Relaxed structures from a DFT study of CH3O adsorbed on Al/Rh-terminated RhAl(110)

They can include metastable forms and reference structures, such as a clean host or a free molecule. Learned potentials proposed many of the starting structures, and made any amorphous part.

A slab (Al32CH3ORh32), relaxed in rev-vdW-DF2 with the first 32 atoms held:
69
Lattice="10.3569 0 0 -3.4523 9.7646 0 0 0 22.5" pbc="T T F"
Rh 0.863 1.221 6
Al 3.452 1.221 6
Rh 6.042 1.221 6
Al 8.631 1.221 6
Al 0 3.662 6
Rh 2.589 3.662 6
Al 5.178 3.662 6
Rh 7.768 3.662 6
Rh -0.863 6.103 6
Al 1.726 6.103 6
Rh 4.315 6.103 6
Al 6.905 6.103 6
Al -1.726 8.544 6
Rh 0.863 8.544 6
Al 3.452 8.544 6
Rh 6.042 8.544 6
Al 0 0 8.114
Rh 2.589 0 8.114
Al 5.178 0 8.114
Rh 7.768 0 8.114
Rh -0.863 2.441 8.114
Al 1.726 2.441 8.114
Rh 4.315 2.441 8.114
Al 6.905 2.441 8.114
Al -1.726 4.882 8.114
Rh 0.863 4.882 8.114
Al 3.452 4.882 8.114
Rh 6.042 4.882 8.114
Rh -2.589 7.324 8.114
Al 0 7.324 8.114
Rh 2.589 7.324 8.114
Al 5.179 7.324 8.114
Rh 0.867 1.216 10.188
Al 3.46 1.217 10.246
Rh 6.044 1.219 10.189
Al 8.626 1.22 10.246
Al 0.002 3.657 10.237
Rh 2.594 3.658 10.186
Al 5.185 3.656 10.246
Rh 7.773 3.663 10.19
Rh -0.855 6.097 10.245
Al 1.731 6.102 10.237
Rh 4.321 6.101 10.188
Al 6.906 6.105 10.233
Al -1.727 8.542 10.233
Rh 0.864 8.538 10.19
Al 3.452 8.549 10.246
Rh 6.026 8.555 10.169
Rh -0.864 2.447 12.24
Rh 0.999 4.786 12.231
Rh 2.583 7.322 12.24
Rh 7.692 7.377 12.212
Rh 7.764 0.003 12.261
Rh 4.334 2.428 12.254
Rh 6.067 4.88 12.252
Rh -0.853 9.741 12.252
Al 10.342 0.018 12.443
Al 1.759 2.39 12.432
Al 3.511 4.869 12.432
Al 5.157 7.331 12.442
Al 6.909 2.436 12.455
Al -1.723 4.909 12.464
Al -0.024 7.311 12.464
Al 1.733 9.762 12.455
O -0.472 5.825 13.684
C -0.285 5.692 15.119
H -0.328 4.627 15.382
H 0.697 6.103 15.386
H -1.084 6.245 15.633

A slab (Al32CH3ORh32), relaxed in rev-vdW-DF2 with the first 32 atoms held:
69
Lattice="10.3569 0 0 -3.4523 9.7646 0 0 0 22.5" pbc="T T F"
Rh 0.863 1.221 6
Al 3.452 1.221 6
Rh 6.042 1.221 6
Al 8.631 1.221 6
Al 0 3.662 6
Rh 2.589 3.662 6
Al 5.178 3.662 6
Rh 7.768 3.662 6
Rh -0.863 6.103 6
Al 1.726 6.103 6
Rh 4.315 6.103 6
Al 6.905 6.103 6
Al -1.726 8.544 6
Rh 0.863 8.544 6
Al 3.452 8.544 6
Rh 6.042 8.544 6
Al 0 0 8.114
Rh 2.589 0 8.114
Al 5.178 0 8.114
Rh 7.768 0 8.114
Rh -0.863 2.441 8.114
Al 1.726 2.441 8.114
Rh 4.315 2.441 8.114
Al 6.905 2.441 8.114
Al -1.726 4.882 8.114
Rh 0.863 4.882 8.114
Al 3.452 4.882 8.114
Rh 6.042 4.882 8.114
Rh -2.589 7.324 8.114
Al 0 7.324 8.114
Rh 2.589 7.324 8.114
Al 5.179 7.324 8.114
Rh 0.868 1.217 10.186
Al 3.458 1.215 10.246
Rh 6.047 1.222 10.19
Al 8.633 1.216 10.237
Al 0.005 3.662 10.237
Rh 2.595 3.66 10.188
Al 5.18 3.664 10.233
Rh 7.775 3.656 10.245
Rh -0.863 6.097 10.19
Al 1.726 6.108 10.247
Rh 4.3 6.114 10.17
Al 6.903 6.101 10.233
Al -1.719 8.54 10.246
Rh 0.865 8.543 10.189
Al 3.448 8.543 10.247
Rh 6.045 8.539 10.188
Rh 7.767 0.006 12.24
Rh -0.728 2.346 12.23
Rh 0.857 4.881 12.24
Rh 5.965 4.936 12.213
Rh 4.34 2.44 12.252
Rh -2.579 7.3 12.252
Rh 2.585 7.326 12.262
Rh -0.845 9.752 12.255
Al 1.785 2.428 12.433
Al 3.43 4.89 12.443
Al 5.164 7.341 12.443
Al -3.42 9.714 12.433
Al 6.908 2.468 12.464
Al 8.607 4.871 12.464
Al 0.006 7.321 12.455
Al 1.731 9.76 12.455
O 8.156 3.387 13.683
C 8.351 3.25 15.118
H 8.3 2.184 15.379
H -1.018 3.652 15.379
H 7.56 3.809 15.636

A slab (Al32CH3ORh32), relaxed in rev-vdW-DF2 with the first 32 atoms held:
69
Lattice="10.3569 0 0 -3.4523 9.7646 0 0 0 22.5" pbc="T T F"
Rh 0.863 1.221 6
Al 3.452 1.221 6
Rh 6.042 1.221 6
Al 8.631 1.221 6
Al 0 3.662 6
Rh 2.589 3.662 6
Al 5.178 3.662 6
Rh 7.768 3.662 6
Rh -0.863 6.103 6
Al 1.726 6.103 6
Rh 4.315 6.103 6
Al 6.905 6.103 6
Al -1.726 8.544 6
Rh 0.863 8.544 6
Al 3.452 8.544 6
Rh 6.042 8.544 6
Al 0 0 8.114
Rh 2.589 0 8.114
Al 5.178 0 8.114
Rh 7.768 0 8.114
Rh -0.863 2.441 8.114
Al 1.726 2.441 8.114
Rh 4.315 2.441 8.114
Al 6.905 2.441 8.114
Al -1.726 4.882 8.114
Rh 0.863 4.882 8.114
Al 3.452 4.882 8.114
Rh 6.042 4.882 8.114
Rh -2.589 7.324 8.114
Al 0 7.324 8.114
Rh 2.589 7.324 8.114
Al 5.179 7.324 8.114
Rh 0.871 1.216 10.184
Al 3.45 1.222 10.246
Rh 6.034 1.231 10.18
Al 8.628 1.226 10.229
Al 0.013 3.653 10.244
Rh 2.597 3.656 10.184
Rh 7.769 3.681 10.221
Rh -0.881 6.095 10.221
Al 1.72 6.104 10.229
Rh 4.306 6.101 10.185
Al 6.899 6.107 10.23
Rh 0.851 8.547 10.18
Al 3.44 8.553 10.242
Rh 6.041 8.554 10.185
Al 5.177 3.67 10.266
Al -1.734 8.543 10.266
Rh 7.749 0.028 12.245
Rh 9.494 2.401 12.24
Rh 0.901 4.895 12.24
Rh 2.557 7.332 12.245
Rh 2.596 0.007 12.263
Rh 4.311 2.432 12.263
Rh 5.972 4.988 12.261
Rh 7.646 7.354 12.261
Al 5.177 0.001 12.429
Al 1.716 2.448 12.43
Al 6.89 2.457 12.395
Al 3.455 4.885 12.449
Al -0.02 7.332 12.395
Al 5.081 7.392 12.396
Al 6.903 9.761 12.449
Al -1.58 4.779 12.486
O 7.723 5.522 13.756
C 7.723 5.52 15.188
H 6.874 6.123 15.542
H 7.622 4.488 15.558
H -1.692 5.954 15.561

A slab (Al32CH3ORh32), relaxed in rev-vdW-DF2 with the first 32 atoms held:
69
Lattice="10.3569 0 0 -3.4523 9.7646 0 0 0 22.5" pbc="T T F"
Rh 0.863 1.221 6
Al 3.452 1.221 6
Rh 6.042 1.221 6
Al 8.631 1.221 6
Al 0 3.662 6
Rh 2.589 3.662 6
Al 5.178 3.662 6
Rh 7.768 3.662 6
Rh -0.863 6.103 6
Al 1.726 6.103 6
Rh 4.315 6.103 6
Al 6.905 6.103 6
Al -1.726 8.544 6
Rh 0.863 8.544 6
Al 3.452 8.544 6
Rh 6.042 8.544 6
Al 0 0 8.114
Rh 2.589 0 8.114
Al 5.178 0 8.114
Rh 7.768 0 8.114
Rh -0.863 2.441 8.114
Al 1.726 2.441 8.114
Rh 4.315 2.441 8.114
Al 6.905 2.441 8.114
Al -1.726 4.882 8.114
Rh 0.863 4.882 8.114
Al 3.452 4.882 8.114
Rh 6.042 4.882 8.114
Rh -2.589 7.324 8.114
Al 0 7.324 8.114
Rh 2.589 7.324 8.114
Al 5.179 7.324 8.114
Rh 0.859 1.225 10.188
Al 3.457 1.221 10.246
Rh 6.039 1.222 10.189
Al 8.623 1.224 10.246
Al 0.001 3.663 10.233
Rh 2.605 3.651 10.169
Al 5.179 3.657 10.246
Rh 7.767 3.668 10.19
Rh -0.871 6.109 10.245
Al 1.725 6.101 10.233
Rh 4.309 6.105 10.188
Al 6.899 6.104 10.237
Al -1.728 8.549 10.237
Rh 0.858 8.542 10.19
Al 3.446 8.55 10.246
Rh 6.037 8.547 10.186
Rh 0.939 4.829 12.212
Rh 6.048 4.883 12.24
Rh 7.632 7.42 12.231
Rh -0.862 9.758 12.24
Rh 7.749 0.013 12.254
Rh 4.319 2.438 12.261
Rh 9.484 2.465 12.252
Rh 2.564 7.325 12.252
Al 10.324 0.051 12.432
Al 1.741 2.423 12.443
Al 3.474 4.874 12.443
Al 5.12 7.337 12.432
Al 5.174 0.005 12.455
Al 6.898 2.444 12.455
Al -1.702 4.894 12.463
Al -0.004 7.296 12.464
O -1.254 6.379 13.684
C -1.441 6.51 15.119
H 7.934 6.095 15.386
H -1.403 7.575 15.383
H -0.641 5.96 15.633
